Relaxed point defects in Y3Al5O12 (Ia-3d)

Each is one defect in a periodic cell, named by the atoms that it adds and removes. Nearby atoms may have rearranged, and its site needn't be the most stable one. Unless it was free, the lattice is the bulk crystal's, which may come from another functional.

One O vacancy (Al40O95Y24, charge +2), loosely relaxed in r2SCAN:
159
Lattice="0 0 -12.0105 0 12.0105 0 12.0105 0 0" pbc="T T T"
Al 6.022 0.001 -11.99
Al 11.964 0.017 -11.985
Y 3.052 1.523 -11.959
Al 8.998 1.506 -11.989
Al 2.995 4.496 -11.997
Y 9.021 4.499 -11.996
Al 0.009 5.987 -12.006
Al 6.019 5.997 -12
Y 3.036 7.474 -11.988
Al 9.008 7.492 -11.999
Y 8.982 10.5 -11.986
Al 3.072 10.549 -11.912
O 0.657 7.811 -11.669
O 5.417 1.793 -11.621
O 6.619 4.212 -11.629
O 11.411 10.22 -11.639
O 7.79 0.372 -11.386
O 4.211 5.637 -11.4
O 10.242 6.373 -11.408
O 1.791 11.659 -11.425
O 9.62 2.627 -10.775
O 2.398 3.375 -10.77
O 8.407 8.623 -10.783
O 3.607 9.334 -10.803
Y 0.001 3.004 -10.494
Al 6.021 3.004 -10.484
Al 0.023 9.004 -10.514
Y 6.031 8.991 -10.493
O 11.641 0.608 -10.232
O 0.373 5.395 -10.222
O 6.381 6.599 -10.213
O 5.643 11.391 -10.199
O 3.386 1.207 -9.59
O 8.658 4.786 -9.594
O 2.642 7.205 -9.605
O 9.364 10.789 -9.632
O 7.235 2.394 -9.353
O 4.795 3.595 -9.35
O 10.814 8.4 -9.381
O 1.239 9.609 -9.387
Al 10.488 0 -9.059
Y 1.526 11.997 -9.052
Y 7.51 0 -8.991
Al 3.005 2.997 -8.977
Al 9.021 2.998 -8.987
Al 1.511 5.988 -9.003
Y 4.516 5.991 -8.989
Al 7.517 6.001 -8.994
Y 10.514 5.998 -9.002
Al 3.01 8.988 -8.991
Al 9.018 9.002 -8.997
Al 4.521 12.005 -8.98
O 1.22 2.359 -8.618
O 10.812 3.576 -8.594
O 4.795 8.405 -8.627
O 7.236 9.609 -8.62
O 9.403 1.207 -8.371
O 2.634 4.776 -8.381
O 8.653 7.22 -8.389
O 3.374 10.791 -8.401
O 11.633 11.37 -7.885
O 5.657 0.603 -7.774
O 6.387 5.392 -7.778
O 0.379 6.615 -7.794
Al 0.028 2.972 -7.472
Y 6.016 3.002 -7.486
Y 0.017 8.968 -7.525
Al 6.015 9.005 -7.496
O 3.586 2.622 -7.178
O 8.411 3.365 -7.2
O 2.389 8.637 -7.211
O 9.647 9.393 -7.21
O 1.752 0.347 -6.558
O 10.231 5.647 -6.593
O 4.222 6.356 -6.612
O 7.838 11.653 -6.579
O 0.609 4.236 -6.38
O 6.616 7.788 -6.364
O 5.413 10.23 -6.37
O 11.513 1.749 -6.242
Al 11.971 11.935 -6.233
Al 6.027 -0.001 -6.003
Al 2.974 1.489 -5.968
Y 8.999 1.523 -5.981
Y 3.019 4.5 -5.978
Al 9.006 4.517 -6.002
Al 0.013 6.035 -6.018
Al 6.009 6.002 -5.993
Al 3.01 7.49 -6.018
Y 9.002 7.512 -6.004
Y 3.026 10.505 -6.006
Al 9.054 10.519 -5.984
O 6.618 1.787 -5.612
O 5.391 4.214 -5.617
O 11.432 7.808 -5.63
O 0.571 10.277 -5.616
O 4.227 0.375 -5.406
O 7.792 5.636 -5.385
O 1.793 6.375 -5.39
O 10.313 11.67 -5.365
O 9.621 3.389 -4.78
O 3.632 8.611 -4.809
O 8.424 9.391 -4.782
O 2.326 2.577 -4.728
Al 5.993 3.001 -4.487
Y 11.975 3.206 -4.485
Al 0.003 9.028 -4.494
Y 6.028 9 -4.504
O 11.647 5.433 -4.211
O 5.628 6.608 -4.201
O 6.398 11.403 -4.221
O 2.689 10.77 -3.674
O 8.644 1.207 -3.609
O 3.355 4.797 -3.578
O 9.373 7.215 -3.6
O 4.753 2.394 -3.366
O 7.214 3.59 -3.353
O 10.774 9.609 -3.374
O 1.221 8.436 -3.345
Y 4.562 0.055 -3.07
Al 3.056 8.993 -3.071
Al 7.503 0.007 -2.994
Al 2.97 2.981 -2.971
Al 9.007 2.989 -3
Y 1.504 6.03 -2.984
Al 4.498 6.016 -2.979
Y 7.498 5.993 -3
Al 10.499 6.009 -2.989
Al 8.992 8.99 -3.002
Y 10.438 11.956 -2.951
O 10.864 2.295 -2.699
O 1.207 3.606 -2.613
O 7.227 8.403 -2.627
O 4.805 9.604 -2.634
O 9.398 4.763 -2.404
O 3.361 7.261 -2.356
O 8.633 10.8 -2.385
O 2.632 1.052 -2.259
Al 1.892 11.446 -2.284
O 6.377 0.619 -1.786
O 5.628 5.394 -1.773
O 11.637 6.608 -1.779
O 0.25 11.41 -1.82
Al 0.002 2.952 -1.496
Y 6.001 3.007 -1.478
Al 6.015 9.007 -1.491
Y 11.911 8.952 -1.49
O 2.348 9.772 -1.339
O 8.434 2.63 -1.216
O 3.584 3.353 -1.207
O 9.604 8.633 -1.209
O 10.198 0.364 -0.592
O 1.793 5.635 -0.603
O 7.802 6.36 -0.605
O 4.263 11.647 -0.554
O 11.41 4.193 -0.379
O 5.407 7.787 -0.359
O 6.627 10.218 -0.356
O 0.595 1.768 -0.344
